Relaxed structures: Fm-3m Al(100) on P4/mmm TiAlN2(110) [rock salt (100)]

9 cells of Al(100) on 4 of TiAlN2(110), with [01-1] along [1-10]; the film is strained by −0.3% and −2.0% in the plane and +1.5% along its normal. The learned potential PET-MAD placed the film on the substrate, for up to three pairs of terminations. DFT then relaxed up to 6 Å on each side of the interface, with the rest of the substrate held and the rest of the film rigid, and the same atoms of each slab alone.

The interface (Al78N48Ti24), relaxed in r2SCAN+rVV10:
150
Lattice="8.2685 0 0 0 8.4131 0 0 0 38.4" pbc="T T F"
N 2.066 2.101 7.587
N 6.2 2.101 7.587
N 2.066 6.307 7.587
N 6.2 6.307 7.587
Al 2.068 0.001 7.804
Al 6.202 0.001 7.804
Ti 4.133 2.103 7.801
Ti 8.267 2.103 7.801
Al 2.068 4.208 7.804
N 4.132 4.206 7.781
Al 6.202 4.208 7.804
N 8.266 4.206 7.781
Ti 4.133 6.31 7.801
Ti 8.267 6.31 7.801
N 4.132 8.412 7.781
N 8.266 8.412 7.781
Al 0 0 9.793
N 2.066 0 9.811
Al 4.134 0 9.793
N 6.2 0 9.811
Ti 2.065 2.101 9.809
N 4.132 2.102 9.765
Ti 6.199 2.101 9.809
N 8.266 2.102 9.765
Al 0 4.207 9.793
N 2.066 4.206 9.811
Al 4.134 4.207 9.793
N 6.2 4.206 9.811
Ti 2.065 6.308 9.809
N 4.132 6.308 9.765
Ti 6.199 6.308 9.809
N 8.266 6.308 9.765
N 4.134 0.001 11.841
N 8.268 0.001 11.841
Ti 4.133 2.102 11.831
Ti 8.267 2.102 11.831
N 4.134 4.207 11.841
N 8.268 4.207 11.841
Ti 4.133 6.309 11.831
Ti 8.267 6.309 11.831
Al 2.068 0.001 11.852
Al 6.202 0.001 11.852
N 2.066 2.103 11.853
N 6.2 2.103 11.853
Al 2.068 4.207 11.852
Al 6.202 4.207 11.852
N 2.066 6.309 11.853
N 6.2 6.309 11.853
N 2.054 0 13.887
Al 4.138 0 13.888
N 6.214 0 13.892
Al 8.265 0 13.938
N 4.135 2.126 13.888
N 8.266 2.108 13.914
N 2.057 4.207 13.909
Al 4.145 4.207 13.937
N 6.208 4.207 13.895
Al 8.256 4.207 13.942
N 4.135 6.287 13.888
N 8.266 6.305 13.914
Ti 2.061 2.108 13.953
Ti 6.206 2.113 13.958
Ti 2.061 6.305 13.953
Ti 6.206 6.3 13.958
N 4.141 0 15.822
Al 2.126 0 15.969
Al 6.149 0 15.98
N 8.26 0 15.957
N 2.067 2.103 15.981
Ti 4.138 2.074 16.005
N 6.2 2.126 15.998
Ti 8.265 2.106 16.039
Al 2.069 4.207 15.993
N 4.149 4.207 15.955
N 8.248 4.207 15.982
N 2.067 6.31 15.981
Ti 4.138 6.34 16.005
N 6.2 6.287 15.998
Ti 8.265 6.307 16.039
Al 6.193 4.207 16.066
N 2.106 0 17.887
N 6.161 0 17.908
N 2.054 4.207 17.917
Al 0.024 0 18.013
Ti 6.163 2.032 18.042
Ti 2.11 2.067 18.013
Ti 2.11 6.346 18.013
Ti 6.163 6.382 18.042
N 4.131 2.101 18.055
Al 4.05 4.207 18.132
N 6.206 4.207 18.079
N 4.131 6.313 18.054
N 0.01 2.049 18.189
Al 0.062 4.207 18.201
N 0.01 6.365 18.189
Al 4.109 0 18.477
Al 5.978 4.208 20.133
Al 0.13 1.478 20.251
Al 0.13 6.937 20.251
Al 2.891 1.413 20.773
Al 5.676 1.451 20.803
Al 3.218 4.209 20.766
Al 2.891 7.005 20.774
Al 5.676 6.965 20.802
Al 0.351 4.208 20.885
Al 1.539 0.002 22.65
Al 7.145 0.002 22.624
Al 4.335 0.002 22.75
Al 1.619 2.783 22.739
Al 4.39 2.827 22.733
Al 7.126 2.806 22.658
Al 1.619 5.635 22.738
Al 4.39 5.591 22.733
Al 7.126 5.611 22.658
Al 0.219 1.398 24.636
Al 5.764 4.209 24.638
Al 0.219 7.019 24.636
Al 2.98 1.399 24.659
Al 5.759 1.399 24.655
Al 0.229 4.209 24.673
Al 2.986 4.209 24.67
Al 2.98 7.019 24.659
Al 5.759 7.019 24.655
Al 1.611 0.003 26.645
Al 4.367 0.003 26.645
Al 7.123 0.003 26.645
Al 1.611 2.807 26.645
Al 4.367 2.807 26.645
Al 7.123 2.807 26.645
Al 1.611 5.611 26.645
Al 4.367 5.611 26.645
Al 7.123 5.611 26.645
Al 0.23 1.404 28.678
Al 2.986 1.404 28.678
Al 5.742 1.404 28.678
Al 0.23 4.209 28.678
Al 2.986 4.209 28.678
Al 5.742 4.209 28.678
Al 0.23 7.013 28.678
Al 2.986 7.013 28.678
Al 5.742 7.013 28.678
Al 1.608 0 30.725
Al 4.364 0 30.725
Al 7.121 0 30.725
Al 1.608 2.805 30.725
Al 4.364 2.805 30.725
Al 7.121 2.805 30.725
Al 1.608 5.609 30.725
Al 4.364 5.609 30.725
Al 7.121 5.609 30.725

The strained slab of Fm-3m Al(100) alone (Al54), relaxed in r2SCAN+rVV10:
54
Lattice="8.2685 0 0 0 8.4131 0 0 0 24" pbc="T T F"
Al 0.242 1.406 7.088
Al 2.999 1.406 7.088
Al 5.755 1.406 7.088
Al 0.242 4.21 7.088
Al 2.999 4.21 7.088
Al 5.755 4.21 7.088
Al 0.242 7.014 7.088
Al 2.999 7.014 7.088
Al 5.755 7.014 7.088
Al 1.621 0.004 9.079
Al 4.377 0.004 9.079
Al 7.133 0.004 9.079
Al 1.621 2.808 9.079
Al 4.377 2.808 9.079
Al 7.133 2.808 9.079
Al 1.621 5.612 9.079
Al 4.377 5.612 9.079
Al 7.133 5.612 9.079
Al 0.243 1.406 11.003
Al 2.999 1.406 11.003
Al 5.755 1.406 11.003
Al 0.243 4.21 11.003
Al 2.999 4.21 11.003
Al 5.755 4.21 11.003
Al 0.243 7.015 11.003
Al 2.999 7.015 11.003
Al 5.755 7.015 11.003
Al 1.621 0.004 13.017
Al 4.377 0.004 13.017
Al 7.133 0.004 13.017
Al 1.621 2.808 13.017
Al 4.377 2.808 13.017
Al 7.133 2.808 13.017
Al 1.621 5.613 13.017
Al 4.377 5.613 13.017
Al 7.133 5.613 13.017
Al 0.24 1.406 15.05
Al 2.996 1.406 15.05
Al 5.752 1.406 15.05
Al 0.24 4.21 15.05
Al 2.996 4.21 15.05
Al 5.752 4.21 15.05
Al 0.24 7.015 15.05
Al 2.996 7.015 15.05
Al 5.752 7.015 15.05
Al 1.619 0.002 17.097
Al 4.375 0.002 17.097
Al 7.131 0.002 17.097
Al 1.619 2.806 17.097
Al 4.375 2.806 17.097
Al 7.131 2.806 17.097
Al 1.619 5.61 17.097
Al 4.375 5.61 17.097
Al 7.131 5.61 17.097
